Relaxed point defects in InCdNaI3Br (Pnma)

Each is one defect in a periodic cell, named by the atoms that it adds and removes. Nearby atoms may have rearranged, and its site needn't be the most stable one. Unless it was free, the lattice is the bulk crystal's, which may come from another functional.

Cd in place of one I atom (Br12Cd13I35In12Na12, charge +3), relaxed in r2SCAN:
84
Lattice="0 -13.1423 0 -13.6616 0 0 0 0 -16.4731" pbc="T T T"
I -5.124 -3.255 -16.055
I -5.189 -12.027 -16.026
I -5.151 -7.626 -16.014
Br -1.136 -12.031 -15.128
Br -1.109 -3.247 -15.108
Na -12.797 -1.029 -15.099
Na -12.739 -9.905 -14.954
Br -1.075 -7.719 -15.015
Na -12.835 -5.516 -14.954
Cd -7.963 -11.947 -14.897
Cd -7.858 -3.297 -14.875
Cd -7.877 -7.624 -14.769
In -3.094 -1.112 -13.995
I -10.735 -3.307 -13.88
I -10.627 -12.082 -13.752
In -3.073 -9.822 -13.827
In -3.009 -5.475 -13.695
I -10.605 -7.673 -13.645
I -6.889 -1.077 -12.972
I -7.031 -9.857 -12.945
I -7.032 -5.39 -12.941
I -0.096 -5.48 -11.751
I -0.256 -1.008 -11.812
I -0.01 -9.954 -11.602
Cd -11.282 -1.821 -11.445
In -9.854 -9.82 -11.169
I -3.923 -12.026 -11.029
In -9.794 -5.621 -11.008
I -3.66 -7.676 -10.949
I -3.683 -3.257 -10.933
In -8.79 -1.072 -10.764
Cd -1.358 -11.839 -9.929
Cd -0.954 -7.643 -9.9
Cd -1.032 -3.391 -9.868
Na -5.809 -9.698 -9.768
Br -7.883 -7.599 -9.669
Na -5.703 -5.531 -9.74
Br -7.722 -12.19 -9.47
Br -7.58 -3.096 -9.454
Na -5.33 -1.117 -9.347
I -11.902 -3.222 -8.763
I -11.899 -7.664 -8.597
I -1.463 -0.89 -7.956
I -1.616 -9.822 -7.794
I -1.686 -5.459 -7.826
Br -5.851 -9.814 -6.901
Br -5.813 -5.462 -6.855
Na -7.852 -7.616 -6.743
Br -5.736 -1.035 -6.581
Na -7.74 -11.999 -6.511
Cd -12.64 -5.544 -6.548
Na -7.746 -3.258 -6.523
Cd -12.69 -9.593 -6.311
Cd -12.709 -1.167 -6.269
I -9.96 -1.02 -5.722
I -9.959 -9.846 -5.6
I -9.961 -5.42 -5.548
In -3.978 -7.646 -5.389
In -3.868 -11.941 -5.29
In -3.869 -3.316 -5.293
I -13.518 -11.966 -4.757
I -13.62 -3.355 -4.732
I -13.655 -7.539 -4.606
I -6.761 -7.635 -3.464
I -6.739 -11.982 -3.405
I -6.74 -3.272 -3.418
In -10.715 -11.998 -2.714
In -10.733 -7.617 -2.692
In -10.735 -3.278 -2.7
I -3.112 -1.051 -2.672
I -3.106 -9.801 -2.58
I -3.114 -5.467 -2.617
Cd -5.844 -9.781 -1.618
Cd -5.845 -5.479 -1.639
Cd -5.833 -1.06 -1.646
Na -1.017 -11.999 -1.528
Na -1.039 -3.259 -1.508
Br -12.679 -1.065 -1.466
Br -12.629 -9.842 -1.363
Na -1.016 -7.657 -1.41
Br -12.649 -5.432 -1.333
I -8.629 -9.77 -0.362
I -8.632 -5.46 -0.34
I -8.603 -1.095 -0.329

Cd in place of one I atom (Br12Cd13I35In12Na12, charge -1), relaxed in r2SCAN:
84
Lattice="0 -13.1423 0 -13.6616 0 0 0 0 -16.4731" pbc="T T T"
I -5.1 -12.057 -16.056
I -5.1 -7.686 -16.057
I -5.101 -3.269 -16.028
Br -1.088 -7.627 -15.161
Br -1.09 -3.335 -15.221
Br -1.055 -12.023 -15.129
Na -12.736 -9.831 -14.957
Na -12.761 -1.137 -14.963
Cd -7.895 -12.061 -14.864
Na -12.753 -5.475 -14.899
Cd -7.893 -7.668 -14.84
Cd -7.872 -3.28 -14.843
I -10.633 -12.057 -13.847
I -10.618 -7.679 -13.807
I -10.595 -3.301 -13.788
In -2.996 -9.83 -13.739
In -3.01 -5.471 -13.721
In -2.938 -1.139 -13.683
I -7.038 -9.869 -12.984
I -6.994 -5.49 -13.007
I -7.044 -1.084 -12.976
I -0.202 -9.586 -11.913
I -0.165 -1.265 -11.891
I -0.259 -5.479 -11.733
I -3.85 -3.342 -11.063
I -3.81 -12.002 -11.043
In -9.804 -9.868 -11.041
In -9.867 -5.492 -11.035
In -9.805 -1.101 -11.013
I -3.841 -7.673 -10.932
Cd -1.029 -11.782 -10.164
Cd -1.11 -3.225 -9.899
Cd -1.128 -7.636 -9.835
Na -5.932 -5.491 -9.84
Na -5.876 -9.872 -9.738
Na -5.758 -1.095 -9.698
Br -7.899 -12.074 -9.556
Br -7.937 -7.726 -9.616
Br -7.899 -3.255 -9.632
I -11.868 -3.545 -8.832
I -12.017 -7.811 -8.597
Cd -13.023 -12.746 -8.38
I -1.729 -5.475 -7.822
I -2.038 -1.371 -7.834
I -1.902 -9.635 -7.644
Br -5.779 -5.518 -6.97
Br -5.786 -9.838 -6.843
Br -5.767 -1.125 -6.806
Na -7.701 -12.047 -6.666
Na -7.793 -7.708 -6.712
Na -7.686 -3.345 -6.717
Cd -12.564 -5.38 -6.65
Cd -11.824 -1.081 -6.57
Cd -12.89 -9.646 -6.317
I -10.029 -9.963 -5.692
I -9.829 -5.51 -5.579
In -3.685 -12.065 -5.463
In -3.834 -7.589 -5.451
In -3.706 -3.294 -5.55
I -9.4 -1.158 -5.098
I -13.305 -3.171 -4.803
I -13.587 -11.909 -4.661
I -13.504 -7.406 -4.623
I -6.574 -12.016 -3.465
I -6.684 -7.664 -3.472
I -6.588 -3.345 -3.434
In -10.747 -11.954 -2.797
In -10.632 -7.63 -2.755
I -3.017 -9.817 -2.683
In -10.615 -3.327 -2.725
I -2.996 -1.084 -2.694
I -2.971 -5.464 -2.576
Cd -5.744 -9.844 -1.653
Cd -5.729 -1.108 -1.665
Cd -5.714 -5.492 -1.629
Na -0.844 -3.281 -1.618
Na -0.907 -11.995 -1.544
Na -0.933 -7.629 -1.512
Br -12.556 -1.064 -1.377
Br -12.574 -9.771 -1.335
Br -12.517 -5.488 -1.298
I -8.552 -9.859 -0.416
I -8.545 -5.493 -0.397
I -8.541 -1.096 -0.444

Cd in place of one I atom (Br12Cd13I35In12Na12, charge -3), relaxed in r2SCAN:
84
Lattice="0 -13.1423 0 -13.6616 0 0 0 0 -16.4731" pbc="T T T"
I -5.102 -3.31 -16.061
I -5.096 -12.063 -16.049
I -5.1 -7.714 -16.044
Br -1.125 -3.371 -15.273
Br -1.098 -7.647 -15.238
Br -1.058 -12.071 -15.126
Na -12.734 -9.836 -14.953
Na -12.744 -5.485 -14.964
Na -12.742 -1.174 -14.961
Cd -7.933 -12.099 -14.816
Cd -7.923 -7.703 -14.838
Cd -7.937 -3.289 -14.8
I -10.669 -12.084 -13.892
I -10.638 -7.692 -13.84
In -3.025 -5.502 -13.803
I -10.655 -3.322 -13.815
In -2.968 -9.859 -13.691
In -3.138 -1.138 -13.735
I -7.04 -9.9 -12.981
I -6.987 -5.518 -13.039
I -7.021 -1.123 -13.015
I -0.305 -1.386 -11.989
I -0.204 -9.706 -11.916
I -0.338 -5.54 -11.812
I -3.768 -12.109 -11.086
I -3.856 -7.658 -11.069
I -3.931 -3.349 -11.076
In -9.864 -5.373 -11.021
In -9.698 -10.052 -10.878
Cd -0.963 -12.168 -10.113
Cd -1.098 -7.766 -9.874
Cd -1.214 -3.354 -9.915
In -11.434 -0.191 -9.882
Na -5.955 -5.543 -9.839
Na -6.084 -1.151 -9.799
Br -7.866 -7.805 -9.603
Br -7.928 -3.425 -9.588
Na -5.655 -9.873 -9.541
Br -7.785 -11.924 -9.425
I -11.939 -3.47 -8.971
I -11.901 -7.468 -8.823
Cd -12.965 -11.66 -8.043
I -2.135 -9.634 -7.859
I -1.747 -5.516 -7.871
I -2.016 -1.393 -7.885
Br -5.703 -5.541 -6.959
Br -5.747 -1.202 -6.895
Cd -12.144 -0.912 -6.853
Br -5.739 -9.796 -6.663
Na -7.703 -7.673 -6.725
Cd -12.543 -5.424 -6.693
Na -7.686 -3.34 -6.733
Cd -12.087 -9.694 -6.552
Na -7.566 -12.075 -6.546
In -3.727 -3.258 -5.667
I -9.78 -5.489 -5.642
In -3.716 -7.688 -5.548
In -3.205 -12.074 -5.377
I -9.563 -1.13 -5.282
I -9.511 -9.811 -5.171
I -13.294 -3.225 -4.912
I -13.351 -7.612 -4.799
I -13.626 -12.113 -4.475
I -6.606 -3.346 -3.473
I -6.528 -12.073 -3.445
I -6.591 -7.622 -3.438
In -10.563 -3.317 -2.878
In -10.776 -12.099 -2.822
I -2.987 -9.873 -2.662
In -10.584 -7.628 -2.72
I -2.998 -1.128 -2.655
I -2.929 -5.492 -2.611
Cd -5.74 -9.866 -1.66
Na -0.836 -3.333 -1.667
Cd -5.747 -1.135 -1.661
Na -0.857 -7.659 -1.618
Cd -5.676 -5.485 -1.643
Na -0.863 -12.086 -1.501
Br -12.532 -5.488 -1.368
Br -12.531 -9.791 -1.336
Br -12.528 -1.206 -1.327
I -8.545 -9.882 -0.44
I -8.537 -5.487 -0.4
I -8.547 -1.13 -0.448

Cd in place of one I atom (Br12Cd13I35In12Na12, charge +2, atomic moments summing to 0.6 μB), relaxed in r2SCAN:
84
Lattice="0 -13.1423 0 -13.6616 0 0 0 0 -16.4731" pbc="T T T"
I -5.052 -3.242 -16.076
I -5.096 -12.001 -16.023
I -5.084 -7.627 -16.011
Br -1.096 -11.986 -15.071
Br -1.076 -7.653 -14.977
Na -12.794 -5.523 -14.956
Cd -7.795 -3.241 -14.966
Br -1.063 -3.212 -15.048
Na -12.769 -0.926 -15.013
Na -12.701 -9.832 -14.883
Cd -7.861 -11.98 -14.844
Cd -7.864 -7.623 -14.824
I -10.708 -3.229 -14.478
In -3.049 -9.79 -13.752
In -3.013 -1.076 -13.817
I -10.561 -12.028 -13.728
I -10.581 -7.586 -13.704
In -3.025 -5.406 -13.69
I -7.024 -5.365 -12.983
I -7.012 -1.113 -12.992
I -7.01 -9.797 -12.937
I -0.133 -5.331 -11.669
I -0.066 -9.903 -11.616
Cd -11.39 -3.255 -11.571
I -0.095 -1.03 -11.612
In -9.881 -9.787 -11.166
I -3.979 -12.003 -10.994
In -9.462 -1.044 -11.001
I -3.68 -7.63 -10.91
In -9.492 -5.481 -10.933
I -3.763 -3.199 -10.887
Cd -1.346 -11.986 -10.017
Na -5.92 -9.76 -9.787
Cd -0.983 -7.637 -9.842
Cd -1.153 -3.21 -9.688
Br -7.959 -12.113 -9.579
Br -7.851 -7.508 -9.601
Na -5.699 -5.419 -9.642
Na -5.805 -1.073 -9.621
Br -7.809 -3.258 -9.525
I -11.925 -7.563 -8.594
I -11.986 -3.154 -8.396
I -1.571 -9.909 -7.841
I -1.741 -5.449 -7.784
I -1.62 -0.893 -7.813
Br -5.841 -9.82 -6.929
Br -5.795 -5.453 -6.776
Br -5.782 -1.052 -6.772
Na -7.782 -12.042 -6.674
Na -7.829 -7.609 -6.673
Na -7.799 -3.26 -6.594
Cd -12.634 -5.456 -6.496
Cd -12.677 -9.589 -6.371
Cd -12.706 -1.232 -6.164
I -9.946 -9.872 -5.702
I -9.933 -1.035 -5.472
In -3.904 -11.972 -5.398
In -3.928 -7.668 -5.415
I -9.94 -5.442 -5.427
In -3.876 -3.267 -5.378
I -13.484 -11.962 -4.755
I -13.626 -7.557 -4.623
I -13.647 -3.374 -4.568
I -6.672 -11.962 -3.482
I -6.681 -7.677 -3.484
I -6.664 -3.249 -3.468
In -10.673 -11.977 -2.713
In -10.724 -7.656 -2.678
I -3.053 -5.464 -2.652
I -3.041 -1.037 -2.678
I -3.051 -9.816 -2.627
In -10.674 -3.277 -2.607
Cd -5.763 -5.476 -1.68
Cd -5.753 -1.027 -1.693
Cd -5.771 -9.812 -1.61
Na -0.979 -11.988 -1.504
Na -1.01 -7.665 -1.395
Na -0.975 -3.25 -1.443
Br -12.619 -1.011 -1.404
Br -12.63 -9.819 -1.296
Br -12.621 -5.504 -1.323
I -8.502 -5.492 -0.459
I -8.49 -1 -0.464
I -8.555 -9.798 -0.364

Cd in place of one I atom (Br12Cd13I35In12Na12, charge -2, atomic moments summing to 0.5 μB), relaxed in r2SCAN:
84
Lattice="0 -13.1423 0 -13.6616 0 0 0 0 -16.4731" pbc="T T T"
I -5.085 -12.064 -16.051
I -5.084 -3.328 -16.077
I -5.1 -7.706 -16.047
Br -1.053 -7.648 -15.222
Br -1.104 -3.38 -15.236
Br -1.055 -12.073 -15.117
Na -12.702 -5.484 -14.971
Na -12.736 -1.173 -14.969
Na -12.697 -9.861 -14.946
Cd -7.92 -12.112 -14.806
Cd -7.903 -7.698 -14.84
Cd -7.916 -3.309 -14.798
I -10.656 -12.103 -13.847
I -10.609 -7.689 -13.821
I -10.635 -3.312 -13.813
In -3.161 -1.156 -13.786
In -2.928 -9.836 -13.725
In -2.981 -5.504 -13.747
I -7.034 -9.901 -12.978
I -6.985 -5.519 -13.019
I -6.995 -1.137 -13.019
I -0.259 -1.399 -11.979
I -0.159 -9.726 -11.885
I -0.273 -5.525 -11.75
I -3.809 -12.121 -11.11
I -3.812 -7.661 -11.009
In -9.859 -5.315 -11.003
I -3.868 -3.33 -11.013
In -9.68 -9.953 -10.899
Cd -1.073 -12.219 -10.17
In -11.443 -0.15 -10.241
Cd -1.064 -7.763 -9.86
Na -5.929 -5.526 -9.805
Cd -1.168 -3.366 -9.842
Na -6.099 -1.144 -9.813
Na -5.727 -9.885 -9.642
Br -7.863 -7.777 -9.606
Br -7.911 -3.414 -9.584
Br -7.834 -11.935 -9.468
I -11.871 -7.463 -8.768
I -11.94 -3.27 -8.818
Cd -12.949 -11.606 -8.24
I -1.984 -9.715 -7.855
I -1.717 -5.518 -7.825
I -1.957 -1.338 -7.814
Br -5.697 -5.528 -6.926
Br -5.748 -1.168 -6.897
Br -5.691 -9.823 -6.746
Na -7.672 -7.665 -6.726
Na -7.71 -3.306 -6.736
Na -7.6 -12.07 -6.597
Cd -12.529 -5.472 -6.647
Cd -12.563 -0.898 -6.642
Cd -11.996 -9.829 -6.531
I -9.78 -5.477 -5.606
In -3.772 -3.284 -5.585
In -3.694 -7.701 -5.54
I -9.776 -1.062 -5.545
In -3.488 -12.06 -5.389
I -9.461 -9.806 -5.174
I -13.31 -7.704 -4.802
I -13.359 -3.285 -4.835
I -13.599 -12.109 -4.489
I -6.532 -12.092 -3.469
I -6.564 -7.644 -3.453
I -6.632 -3.326 -3.495
In -10.578 -3.279 -2.877
In -10.755 -12.116 -2.8
I -2.99 -9.88 -2.671
In -10.581 -7.629 -2.716
I -3.002 -1.132 -2.663
I -2.944 -5.504 -2.642
Cd -5.692 -5.49 -1.658
Cd -5.737 -9.874 -1.649
Na -0.84 -7.672 -1.619
Na -0.872 -3.337 -1.623
Cd -5.74 -1.143 -1.649
Na -0.897 -12.096 -1.5
Br -12.518 -5.473 -1.393
Br -12.527 -9.839 -1.339
Br -12.546 -1.196 -1.334
I -8.531 -9.897 -0.43
I -8.534 -5.488 -0.413
I -8.534 -1.126 -0.435

Cd in place of one Na atom (Br12Cd13I36In12Na11, charge +1), relaxed in r2SCAN:
84
Lattice="0 -13.1423 0 -13.6616 0 0 0 0 -16.4731" pbc="T T T"
I -5.119 -12.05 -16.082
I -5.109 -7.655 -16.082
I -5.109 -3.301 -16.081
Br -1.074 -12.049 -15.101
Br -1.047 -7.66 -15.12
Br -1.045 -3.295 -15.125
Na -12.711 -5.479 -14.959
Na -12.727 -9.868 -14.948
Na -12.724 -1.089 -14.949
Cd -7.891 -12.047 -14.823
Cd -7.876 -7.668 -14.82
Cd -7.876 -3.285 -14.818
I -10.624 -12.048 -13.79
I -10.61 -7.677 -13.779
I -10.612 -3.284 -13.779
In -2.979 -9.85 -13.691
In -2.961 -5.477 -13.662
In -2.977 -1.106 -13.689
I -7.013 -9.874 -12.972
I -6.998 -5.478 -12.998
I -7.016 -1.083 -12.971
I -0.189 -9.862 -11.721
I -0.165 -5.476 -11.703
I -0.19 -1.092 -11.721
In -9.891 -9.791 -11.09
In -9.89 -1.173 -11.094
In -9.791 -5.481 -11.019
I -3.839 -12.048 -10.931
I -3.792 -7.671 -10.9
I -3.79 -3.286 -10.897
Cd -1.118 -12.047 -9.89
Cd -1.067 -7.668 -9.875
Cd -1.064 -3.284 -9.879
Na -5.916 -9.856 -9.765
Na -5.867 -5.477 -9.773
Na -5.915 -1.099 -9.766
Br -7.884 -7.665 -9.611
Br -7.883 -3.292 -9.614
Br -7.974 -12.051 -9.395
I -11.968 -12.049 -8.684
I -11.93 -7.687 -8.655
I -11.93 -3.266 -8.655
I -1.761 -9.865 -7.828
I -1.701 -5.476 -7.792
I -1.76 -1.093 -7.832
Br -5.731 -5.475 -6.866
Br -5.879 -10.009 -6.84
Br -5.881 -0.947 -6.84
Cd -7.82 -12.049 -6.657
Cd -12.615 -9.884 -6.662
Na -7.765 -7.628 -6.731
Na -7.77 -3.327 -6.734
Cd -12.613 -1.072 -6.659
Cd -12.59 -5.478 -6.603
I -9.754 -9.945 -5.701
I -9.752 -1.008 -5.697
I -9.868 -5.477 -5.546
In -3.746 -12.046 -5.362
In -3.827 -7.643 -5.39
In -3.83 -3.303 -5.393
I -13.426 -12.047 -4.772
I -13.416 -7.715 -4.772
I -13.419 -3.24 -4.771
I -6.672 -12.046 -3.499
I -6.652 -7.665 -3.497
I -6.661 -3.285 -3.492
I -3.054 -5.472 -2.76
In -10.694 -12.043 -2.697
I -3.05 -9.851 -2.681
In -10.662 -7.655 -2.742
In -10.656 -3.296 -2.734
I -3.052 -1.096 -2.682
Cd -5.788 -9.844 -1.633
Cd -5.791 -5.476 -1.644
Cd -5.791 -1.109 -1.632
Na -0.959 -12.046 -1.507
Na -0.94 -7.677 -1.527
Na -0.931 -3.264 -1.535
Br -12.588 -9.875 -1.371
Br -12.566 -5.477 -1.415
Br -12.583 -1.071 -1.372
I -8.555 -9.847 -0.398
I -8.568 -5.477 -0.409
I -8.559 -1.102 -0.395

Cd in place of one In atom (Br12Cd13I36In11Na12, charge +1), loosely relaxed in r2SCAN:
84
Lattice="0 -13.1423 0 -13.6616 0 0 0 0 -16.4731" pbc="T T T"
I -5.16 -12.049 -16.196
I -5.059 -7.698 -16.149
I -5.065 -3.258 -16.137
Br -1.082 -12.048 -15.147
Br -1.03 -7.652 -15.117
Br -1.029 -3.303 -15.118
Na -12.708 -9.862 -14.964
Na -12.708 -1.09 -14.96
Na -12.674 -5.477 -14.907
Cd -7.905 -12.045 -14.803
Cd -7.87 -7.654 -14.797
Cd -7.867 -3.297 -14.79
I -10.612 -12.047 -13.754
In -2.942 -9.849 -13.668
I -10.577 -7.647 -13.715
In -2.931 -5.481 -13.651
I -10.578 -3.305 -13.716
In -2.943 -1.107 -13.658
I -6.949 -9.858 -13.016
I -6.915 -5.477 -12.998
I -6.945 -1.093 -13.015
I -0.123 -1.107 -11.75
I -0.114 -9.86 -11.749
I -0.139 -5.478 -11.707
In -9.765 -9.847 -11.009
In -9.753 -5.478 -11.035
In -9.759 -1.106 -11.012
I -3.707 -12.046 -10.944
I -3.742 -7.674 -10.905
I -3.742 -3.285 -10.905
Cd -0.979 -12.054 -9.908
Cd -1.007 -7.697 -9.892
Cd -1.011 -3.267 -9.89
Na -5.861 -5.477 -9.76
Na -5.784 -1.049 -9.751
Na -5.785 -9.9 -9.749
Br -7.803 -12.046 -9.623
Br -7.782 -7.744 -9.534
Br -7.783 -3.206 -9.536
I -11.879 -12.052 -8.663
I -11.893 -7.647 -8.642
I -11.897 -3.305 -8.643
I -1.672 -1.091 -7.85
I -1.672 -9.87 -7.847
I -1.692 -5.482 -7.849
Br -5.766 -5.48 -6.869
Na -7.954 -12.049 -6.79
Br -5.577 -10.129 -6.68
Na -7.804 -7.62 -6.67
Na -7.8 -3.332 -6.669
Br -5.578 -0.828 -6.685
Cd -12.59 -9.851 -6.63
Cd -12.613 -5.478 -6.592
Cd -12.591 -1.11 -6.629
I -9.873 -9.829 -5.583
I -9.876 -1.122 -5.581
In -3.733 -7.596 -5.521
I -9.903 -5.478 -5.499
In -3.729 -3.364 -5.526
Cd -4.686 -12.053 -4.921
I -13.493 -12.052 -4.798
I -13.494 -7.681 -4.754
I -13.5 -3.277 -4.757
I -6.68 -7.65 -3.516
I -6.694 -3.304 -3.508
I -7.071 -12.042 -3.386
I -3.318 -10.058 -3.11
I -3.327 -0.904 -3.11
In -10.838 -12.053 -2.803
In -10.652 -7.69 -2.804
In -10.649 -3.27 -2.804
I -3.031 -5.474 -2.717
Cd -5.775 -5.475 -1.665
Na -0.994 -12.049 -1.574
Cd -5.923 -9.794 -1.62
Cd -5.932 -1.159 -1.614
Na -0.853 -7.571 -1.517
Na -0.849 -3.381 -1.521
Br -12.702 -9.862 -1.4
Br -12.702 -1.09 -1.396
Br -12.502 -5.479 -1.338
I -8.512 -5.476 -0.381
I -8.648 -9.808 -0.342
I -8.646 -1.139 -0.338

In in place of one Br atom (Br11Cd12I36In13Na12, charge +2), relaxed in r2SCAN:
84
Lattice="0 -13.1423 0 -13.6616 0 0 0 0 -16.4731" pbc="T T T"
I -5.031 -12.055 -16.038
I -5.103 -7.676 -16.016
I -5.105 -3.289 -16.01
Br -1.004 -12.051 -15.093
Br -1.052 -7.69 -15.131
Br -1.046 -3.263 -15.126
Na -12.707 -9.84 -14.992
Na -12.74 -5.478 -14.975
Na -12.698 -1.112 -14.985
Cd -7.769 -12.053 -14.905
Cd -7.863 -7.658 -14.793
Cd -7.867 -3.302 -14.793
In -2.967 -9.866 -13.754
In -2.949 -5.479 -13.777
In -2.958 -1.091 -13.754
I -10.508 -12.047 -13.683
I -10.603 -7.668 -13.734
I -10.601 -3.291 -13.727
I -6.995 -5.478 -12.95
I -6.942 -9.903 -12.921
I -6.952 -1.059 -12.916
I -0.094 -9.866 -11.722
I -0.084 -5.482 -11.746
I -0.094 -1.089 -11.726
In -8.662 -12.044 -11.138
In -10.385 -9.372 -10.96
I -3.683 -7.59 -11.003
In -9.689 -5.482 -10.956
I -3.69 -3.372 -10.999
In -10.363 -1.592 -10.959
I -3.796 -12.049 -10.866
Cd -1.042 -12.053 -9.879
Cd -0.998 -7.632 -9.907
Cd -1.001 -3.326 -9.915
Na -5.56 -9.603 -9.694
Na -5.861 -5.481 -9.746
Na -5.558 -1.353 -9.696
Br -7.883 -7.721 -9.617
Br -7.885 -3.236 -9.615
I -11.859 -12.05 -8.665
I -11.889 -7.65 -8.635
I -11.886 -3.306 -8.64
I -1.66 -9.852 -7.886
I -1.665 -1.11 -7.885
I -1.647 -5.478 -7.841
Br -5.849 -9.933 -6.9
Br -5.782 -5.479 -6.861
Br -5.851 -1.023 -6.902
Na -7.796 -7.668 -6.708
Na -7.795 -3.29 -6.705
Cd -12.607 -9.888 -6.568
Cd -12.605 -1.069 -6.574
Cd -12.66 -5.475 -6.422
Na -7.753 -12.052 -6.285
I -9.896 -9.842 -5.559
I -9.908 -5.477 -5.565
I -9.898 -1.118 -5.553
In -3.837 -12.044 -5.399
In -3.895 -7.669 -5.372
In -3.892 -3.285 -5.37
I -13.508 -12.049 -4.773
I -13.521 -7.712 -4.751
I -13.524 -3.243 -4.751
I -6.648 -12.051 -3.357
I -6.689 -7.684 -3.445
I -6.691 -3.275 -3.443
In -10.708 -12.051 -2.767
In -10.68 -7.664 -2.778
In -10.683 -3.292 -2.767
I -3.049 -9.855 -2.667
I -3.101 -5.475 -2.681
I -3.045 -1.1 -2.668
Cd -5.746 -9.824 -1.59
Na -0.961 -7.668 -1.552
Cd -5.815 -5.481 -1.627
Cd -5.737 -1.14 -1.586
Na -0.95 -12.048 -1.514
Na -0.958 -3.287 -1.541
Br -12.594 -9.866 -1.391
Br -12.616 -5.481 -1.386
Br -12.592 -1.089 -1.386
I -8.534 -9.848 -0.32
I -8.561 -5.48 -0.343
I -8.532 -1.115 -0.317

In in place of one Br atom (Br11Cd12I36In13Na12, charge -2), relaxed in r2SCAN:
84
Lattice="0 -13.1423 0 -13.6616 0 0 0 0 -16.4731" pbc="T T T"
I -5.059 -12.11 -16.095
I -5.021 -7.725 -16.058
I -5 -3.313 -16.122
Br -1.125 -12.097 -15.151
Br -1.105 -7.708 -15.103
Br -1.121 -3.302 -15.13
Na -12.766 -1.192 -14.988
Cd -7.953 -12.076 -14.893
Na -12.8 -9.863 -14.911
Na -12.759 -5.573 -14.892
Cd -7.9 -3.264 -14.803
Cd -7.961 -7.747 -14.702
I -10.784 -12.12 -14.054
I -10.743 -3.412 -13.984
In -3.082 -5.482 -13.714
In -2.992 -1.099 -13.726
In -3.091 -9.896 -13.645
I -10.676 -7.803 -13.465
I -7.01 -10.105 -12.866
I -6.927 -5.434 -12.928
I -7.194 -1.08 -12.916
I -0.235 -1.117 -11.755
I -0.244 -9.919 -11.742
I -0.161 -5.457 -11.73
In -10.103 -0.752 -11.283
I -3.749 -7.632 -11.003
In -9.719 -5.29 -11.039
I -3.755 -3.304 -10.968
In -10.443 -9.85 -10.866
I -3.925 -12.033 -10.789
In -8.152 -11.71 -10.363
Cd -1.176 -12.092 -9.864
Cd -1.009 -7.637 -9.859
Cd -1.012 -3.31 -9.865
Na -5.922 -5.418 -9.789
Na -5.793 -1.212 -9.765
Na -5.78 -9.606 -9.654
Br -7.883 -7.542 -9.591
Br -7.848 -3.209 -9.512
I -11.944 -12.044 -8.552
I -11.852 -7.644 -8.621
I -11.9 -3.23 -8.638
I -1.725 -9.81 -7.799
I -1.776 -5.45 -7.846
I -1.735 -1.152 -7.797
Br -5.702 -5.477 -6.868
Br -5.754 -1.024 -6.901
Br -5.734 -9.808 -6.819
Na -7.762 -7.619 -6.737
Na -7.711 -3.277 -6.675
Na -7.689 -11.989 -6.614
Cd -12.537 -5.481 -6.644
Cd -12.605 -9.843 -6.541
Cd -12.581 -1.137 -6.531
In -3.735 -12.033 -5.459
I -9.84 -9.839 -5.525
I -9.782 -5.467 -5.473
I -9.83 -1.085 -5.51
In -3.784 -7.653 -5.43
In -3.759 -3.326 -5.435
I -13.502 -12.054 -4.736
I -13.459 -7.689 -4.708
I -13.461 -3.325 -4.721
I -6.552 -12.068 -3.524
I -6.595 -7.689 -3.488
I -6.595 -3.317 -3.507
In -10.563 -12.046 -2.686
I -2.989 -9.894 -2.696
In -10.572 -7.656 -2.75
I -3.018 -5.505 -2.703
In -10.575 -3.349 -2.697
I -2.985 -1.11 -2.748
Na -0.873 -12.072 -1.558
Cd -5.732 -9.878 -1.597
Cd -5.769 -5.528 -1.571
Cd -5.723 -1.152 -1.647
Na -0.91 -7.698 -1.538
Na -0.918 -3.313 -1.547
Br -12.578 -1.131 -1.381
Br -12.567 -9.866 -1.315
Br -12.586 -5.517 -1.316
I -8.549 -9.937 -0.509
I -8.541 -5.482 -0.456
I -8.533 -1.079 -0.517
